Relaxed structures: 4H SiC(10-10) on Cmcm CaPtO3(001)

2 cells of SiC(10-10) on 4 of CaPtO3(001), with [1-210] along [100]; the film is strained by +2.2% and −2.1% in the plane and −0.2% along its normal. The learned potential PET-MAD placed the film on the substrate, for up to three pairs of terminations. DFT then relaxed up to 6 Å on each side of the interface, with the rest of the substrate held and the rest of the film rigid, and the same atoms of each slab alone.

The interface (56 C, 24 Ca, 72 O, 24 Pt and 56 Si atoms), relaxed in r2SCAN+rVV10:
232
Lattice="-6.284 0 0 -3.142 -9.8489 0 0 0 53.76" pbc="T T F"
O -9.204 -9.311 6.561
O -7.633 -4.387 6.561
Ca -8.104 -7.371 6.832
Ca -6.533 -2.447 6.832
O -6.288 -6.183 8.142
O -4.717 -1.259 8.142
O -3.095 -6.153 8.153
O -1.524 -1.229 8.153
Pt -9.384 -9.824 8.452
Pt -4.673 -4.974 8.513
Pt -7.813 -4.9 8.452
Pt -3.102 -0.05 8.513
O -7.788 -8.592 8.787
O -4.708 -8.62 8.823
O -6.217 -3.668 8.787
O -3.137 -3.695 8.823
Ca -6.292 -7.402 10.258
Ca -3.124 -7.43 10.303
O -4.707 -5.773 10.337
O -7.871 -5.727 10.321
Ca -4.721 -2.478 10.258
Ca -1.553 -2.506 10.303
O -6.299 -0.802 10.321
O -3.136 -0.849 10.337
O -7.853 -8.587 11.796
O -4.716 -8.583 11.806
O -6.282 -3.662 11.796
O -3.145 -3.659 11.806
Pt -4.713 -4.924 12.141
Pt -1.571 -4.924 12.141
Pt -3.142 0 12.141
Pt 0 0 12.141
O -6.284 -6.195 12.488
O -3.142 -6.195 12.488
O -4.713 -1.271 12.488
O -1.571 -1.271 12.488
O -6.284 -9.031 13.98
O -3.142 -9.031 13.98
Ca -7.855 -7.375 13.98
Ca -4.713 -7.375 13.98
O -4.713 -4.107 13.98
O -1.571 -4.107 13.98
Ca -6.284 -2.45 13.98
Ca -3.142 -2.45 13.98
O -6.284 -6.195 15.472
O -3.142 -6.195 15.472
O -4.713 -1.271 15.472
O -1.571 -1.271 15.472
Pt -4.713 -4.924 15.819
Pt -1.571 -4.924 15.819
Pt -3.142 0 15.819
Pt 0 0 15.819
O -7.855 -8.578 16.167
O -4.713 -8.578 16.167
O -6.284 -3.654 16.167
O -3.142 -3.654 16.167
Ca -6.284 -7.398 17.658
Ca -3.142 -7.398 17.658
O -7.855 -5.742 17.658
O -4.713 -5.742 17.658
Ca -4.713 -2.474 17.658
Ca -1.571 -2.474 17.658
O -6.284 -0.818 17.658
O -3.142 -0.818 17.658
O -7.855 -8.578 19.15
O -4.713 -8.578 19.15
O -6.284 -3.654 19.15
O -3.142 -3.654 19.15
Pt -4.713 -4.924 19.498
Pt -1.571 -4.924 19.498
Pt -3.142 0 19.498
Pt 0 0 19.498
O -6.284 -6.195 19.845
O -3.142 -6.195 19.845
O -4.713 -1.271 19.845
O -1.571 -1.271 19.845
O -6.284 -9.031 21.337
O -3.142 -9.031 21.337
Ca -7.855 -7.375 21.337
Ca -4.713 -7.375 21.337
O -4.713 -4.107 21.337
O -1.571 -4.107 21.337
Ca -6.284 -2.45 21.337
Ca -3.142 -2.45 21.337
O -6.284 -6.195 22.828
O -3.142 -6.195 22.828
O -4.713 -1.271 22.828
O -1.571 -1.271 22.828
Pt -4.709 -4.94 23.138
Pt -1.574 -4.927 23.151
Pt -6.285 -0.007 23.199
Pt -6.283 -9.847 23.252
O -6.279 -3.657 23.425
O -3.146 -3.648 23.409
O -7.856 -8.595 23.58
O -4.712 -8.599 23.589
Ca -1.527 -2.354 24.831
O -4.699 -5.827 24.928
Ca -4.764 -2.323 24.868
O -7.873 -5.775 24.966
Ca -3.13 -7.505 25.124
Ca -6.295 -7.419 25.079
O -6.291 -0.713 25.067
O -3.131 -0.726 25.436
O -3.107 -3.678 26.031
O -6.333 -3.607 26.148
Pt -4.74 -4.796 26.599
O -7.839 -8.456 26.712
Pt -1.552 -4.827 26.727
O -4.678 -8.413 26.766
O -6.26 -5.97 27.134
O -3.177 -5.989 27.134
Pt -6.264 -9.52 27.311
Pt -3.102 -9.469 27.52
Ca -3.056 -2.516 27.766
O -4.927 -3.559 28.214
O -4.678 -0.811 28.191
O -1.523 -0.812 28.18
Ca -4.708 -6.806 28.595
O -6.251 -8.432 28.987
C -4.678 -3.368 29.639
C -1.533 -3.382 29.611
Si -4.694 -1.463 29.79
Si -1.484 -1.528 29.762
Si -6.275 -4.067 30.471
Si -3.069 -4.102 30.462
Si -6.25 -8.906 30.56
Si -3.094 -8.869 30.639
C -6.21 -5.874 30.595
C -3.123 -5.927 30.578
C -6.245 -0.873 30.578
C -3.087 -0.914 30.565
Si -7.8 -6.44 31.34
C -7.801 -8.324 31.411
C -4.685 -8.304 31.405
Si -4.68 -6.408 31.461
C -6.253 -3.401 32.303
C -3.114 -3.42 32.29
Si -3.102 -1.564 32.342
Si -6.247 -1.553 32.375
Si -7.816 -8.919 33.207
Si -4.673 -8.919 33.207
C -7.816 -5.873 33.195
Si -4.68 -4.006 33.194
Si -1.538 -4.016 33.188
C -4.67 -0.934 33.206
C -1.537 -0.932 33.206
C -4.674 -5.861 33.252
C -6.245 -8.326 34.065
C -3.103 -8.33 34.068
Si -3.094 -6.451 34.076
Si -6.255 -6.449 34.075
C -4.676 -3.41 34.994
C -1.534 -3.41 34.994
Si -4.676 -1.54 34.987
Si -1.534 -1.54 34.987
Si -6.247 -8.924 35.852
Si -3.105 -8.924 35.852
C -6.247 -5.864 35.859
C -3.105 -5.864 35.859
Si -6.247 -4 35.869
Si -3.105 -4 35.869
C -6.247 -0.939 35.861
C -3.105 -0.939 35.861
C -7.818 -8.334 36.727
C -4.676 -8.334 36.727
Si -7.818 -6.464 36.734
Si -4.676 -6.464 36.734
Si -6.247 -1.54 37.644
Si -3.105 -1.54 37.644
C -6.247 -3.41 37.651
C -3.105 -3.41 37.651
Si -7.818 -8.924 38.51
Si -4.676 -8.924 38.51
C -7.818 -5.864 38.517
C -4.676 -5.864 38.517
Si -4.676 -4 38.526
Si -1.534 -4 38.526
C -4.676 -0.939 38.519
C -1.534 -0.939 38.519
C -6.247 -8.334 39.385
C -3.105 -8.334 39.385
Si -6.247 -6.464 39.392
Si -3.105 -6.464 39.392
C -4.676 -3.41 40.309
C -1.534 -3.41 40.309
Si -4.676 -1.54 40.302
Si -1.534 -1.54 40.302
Si -6.247 -8.924 41.168
Si -3.105 -8.924 41.168
C -6.247 -5.864 41.175
C -3.105 -5.864 41.175
Si -6.247 -4 41.184
Si -3.105 -4 41.184
C -6.247 -0.939 41.177
C -3.105 -0.939 41.177
C -7.818 -8.334 42.042
C -4.676 -8.334 42.042
Si -7.818 -6.464 42.05
Si -4.676 -6.464 42.05
C -6.248 -3.403 42.96
C -3.106 -3.403 42.96
Si -6.247 -1.512 42.963
Si -3.105 -1.512 42.963
Si -7.818 -8.922 43.848
Si -4.676 -8.922 43.848
Si -4.677 -3.99 43.795
Si -1.535 -3.99 43.795
C -4.677 -0.938 43.809
C -1.535 -0.938 43.809
C -7.818 -5.849 43.864
C -4.676 -5.849 43.864
C -6.248 -8.337 44.715
C -3.106 -8.337 44.715
Si -6.247 -6.506 44.693
Si -3.105 -6.506 44.693
C -4.678 -3.38 45.575
C -1.536 -3.38 45.575
Si -4.677 -1.485 45.653
Si -1.535 -1.485 45.653
Si -6.249 -3.896 46.357
Si -3.107 -3.896 46.357
C -6.248 -0.973 46.405
C -3.106 -0.973 46.405
Si -6.248 -9.03 46.645
Si -3.106 -9.03 46.645
C -6.248 -5.721 46.64
C -3.107 -5.721 46.64
C -7.818 -8.272 47.225
C -4.676 -8.272 47.225
Si -7.82 -6.562 47.174
Si -4.678 -6.562 47.174

The strained slab of 4H SiC(10-10) alone (56 C and 56 Si atoms), relaxed in r2SCAN+rVV10:
112
Lattice="-6.284 0 0 -3.142 -9.8489 0 0 0 30.72" pbc="T T F"
C -4.678 -3.349 6.629
C -1.536 -3.35 6.63
Si -4.678 -1.631 6.676
Si -1.536 -1.631 6.676
C -6.249 -0.788 7.229
C -3.107 -0.788 7.229
Si -6.248 -4.096 7.25
Si -3.107 -4.096 7.25
C -6.249 -5.936 7.444
C -3.107 -5.936 7.444
Si -6.249 -8.793 7.513
Si -3.107 -8.793 7.513
Si -7.82 -6.433 8.237
Si -4.678 -6.433 8.237
C -7.82 -8.304 8.309
C -4.678 -8.304 8.309
C -6.249 -3.428 9.139
C -3.107 -3.428 9.139
Si -6.249 -1.575 9.151
Si -3.107 -1.575 9.151
Si -4.677 -4.008 10.03
Si -1.536 -4.008 10.03
C -4.678 -0.943 10.014
C -1.536 -0.943 10.014
Si -7.82 -8.933 10.08
Si -4.678 -8.933 10.08
C -7.819 -5.87 10.062
C -4.678 -5.87 10.062
C -6.249 -8.337 10.922
C -3.107 -8.337 10.922
Si -6.249 -6.452 10.917
Si -3.107 -6.452 10.916
C -4.678 -3.42 11.836
C -1.535 -3.42 11.836
Si -4.678 -1.551 11.829
Si -1.536 -1.551 11.829
Si -6.249 -8.935 12.695
Si -3.107 -8.935 12.695
C -6.249 -5.875 12.702
C -3.107 -5.875 12.702
Si -6.249 -4.011 12.711
Si -3.107 -4.011 12.711
C -6.249 -0.95 12.704
C -3.107 -0.95 12.704
C -7.82 -8.345 13.57
C -4.678 -8.345 13.57
Si -7.82 -6.475 13.577
Si -4.678 -6.475 13.577
C -6.248 -3.42 14.494
C -3.106 -3.42 14.494
Si -6.249 -1.551 14.487
Si -3.107 -1.551 14.487
Si -7.82 -8.935 15.353
Si -4.678 -8.935 15.353
C -7.82 -5.875 15.36
C -4.678 -5.875 15.36
Si -4.678 -4.011 15.369
Si -1.536 -4.011 15.369
C -4.678 -0.95 15.362
C -1.536 -0.95 15.362
C -6.249 -8.345 16.227
C -3.107 -8.345 16.227
Si -6.249 -6.475 16.234
Si -3.107 -6.475 16.234
Si -4.678 -1.551 17.145
Si -1.536 -1.551 17.145
C -4.678 -3.42 17.152
C -1.535 -3.42 17.152
Si -6.249 -8.935 18.01
Si -3.107 -8.935 18.01
C -6.249 -5.875 18.017
C -3.107 -5.875 18.017
Si -6.249 -4.011 18.027
Si -3.107 -4.011 18.027
C -6.249 -0.95 18.019
C -3.107 -0.95 18.019
C -7.82 -8.345 18.885
C -4.678 -8.345 18.885
Si -7.82 -6.475 18.892
Si -4.678 -6.475 18.892
C -6.25 -3.414 19.803
C -3.108 -3.414 19.803
Si -6.249 -1.523 19.805
Si -3.107 -1.523 19.805
Si -4.679 -4 20.638
Si -1.537 -4 20.638
Si -7.82 -8.933 20.691
Si -4.678 -8.933 20.691
C -7.82 -5.86 20.706
C -4.678 -5.86 20.706
C -4.678 -0.948 20.651
C -1.537 -0.948 20.651
Si -6.248 -6.516 21.536
Si -3.107 -6.516 21.536
C -6.25 -8.348 21.558
C -3.107 -8.348 21.558
C -4.68 -3.39 22.417
C -1.538 -3.39 22.417
Si -4.679 -1.496 22.496
Si -1.537 -1.496 22.496
Si -6.251 -3.907 23.2
Si -3.109 -3.907 23.2
C -6.25 -0.984 23.247
C -3.108 -0.984 23.247
Si -6.25 -9.041 23.487
Si -3.108 -9.041 23.487
C -6.25 -5.731 23.483
C -3.108 -5.731 23.483
Si -7.821 -6.573 24.017
Si -4.679 -6.573 24.017
C -7.82 -8.283 24.068
C -4.678 -8.283 24.068
